Crystal record: Pd5In (R32)

This crystal was built from Ag5In (R32; itself a constructed crystal) by replacing Ag by Pd.

How was it computed?
The geometry is from r2SCAN (500 eV cutoff) under symmetry constraints. Values from the hybrid HSE06 follow a separate relaxation.

Computing times, on virtual CPUs of a shared AMD EPYC server
Method | k-points | One run
r2SCAN | 10×10×10 | 1.8 min on 1 CPU
r2SCAN+SOC | 10×10×10 | 1.8 min on 2 CPUs
HSE06 | 8×8×8 | 54 s on 8 CPUs
PBEsol+DMFT (w2dynamics) | 10×10×10 | not given
One run is the wall time to compute the 6-atom cell from scratch, at fixed geometry with those k-points, plus any analysis of its bands, orbitals and charges, which differs between methods. DMFT's k-points and times are for primitive cells, which can have fewer atoms, and one run covers its bands and all the iterations of its loop.

The plasma energy is the unscreened one, from the bands' slopes on the Fermi surface, which was sampled on a fine grid of its own, and not on the k-mesh. It is not the plasmon's energy, which is shifted by transitions between bands. Among metals that have been measured, Drude fits to optical data mostly come within 10% of such values for simple and noble metals. They are up to about 40% lower for transition metals and their compounds, and lower still for strongly correlated ones. The mean over directions is a root mean square. The resistivity is only the part that phonons cause in a perfect, ordered crystal, by the Boltzmann equation with harmonic phonons and no thermal expansion. In tests, half of 74 compounds measured 1.1 to 2 times r2SCAN's value, or 1.2 to 2.1 times PBEsol's, in part from their defects. A quarter measured more, carbides often several times as much, and a few about a third less than was computed. The mean over directions is the inverse of the mean conductivity, and is near a polycrystal's value. HSE06 tends to make a metal's bands too wide and its moments too large, so a GGA is often nearer to measurement.

Where are the atoms?
Trigonal, R32 (No. 155, hexagonal axes), with a = 4.838 Å, c = 13.880 Å
Pd 6c (0, 0, 0.1670), 9d (0, 0.3309, 0)
In 3b (0, 0, 1/2)

What is known of its stability?
At 0 K, r2SCAN finds no imaginary vibration in a supercell of 48 atoms.

What does the calculation predict?
Formation energy (eV/atom): r2SCAN gives −0.331, HSE06 gives −0.436
Volume per atom (Å³): r2SCAN gives 15.63, HSE06 gives 15.66
Resistivity from phonons at 300 K (mean over directions), in μΩ cm: r2SCAN gives 8.01
Drude plasma energy (mean over directions), in eV: r2SCAN gives 4.83

It has no band gap in r2SCAN, and the states at the Fermi level are mainly Pd d. It has none in HSE06 either. Dynamical mean-field theory (PBEsol+DMFT in w2dynamics; U = 5.1 eV and J = 0.7 eV on Pd d) describes the paramagnet at 600 K. Such results depend on U and J. The paramagnet is a Fermi liquid. It has a mass enhancement of 1.1 and no large unscreened d moment.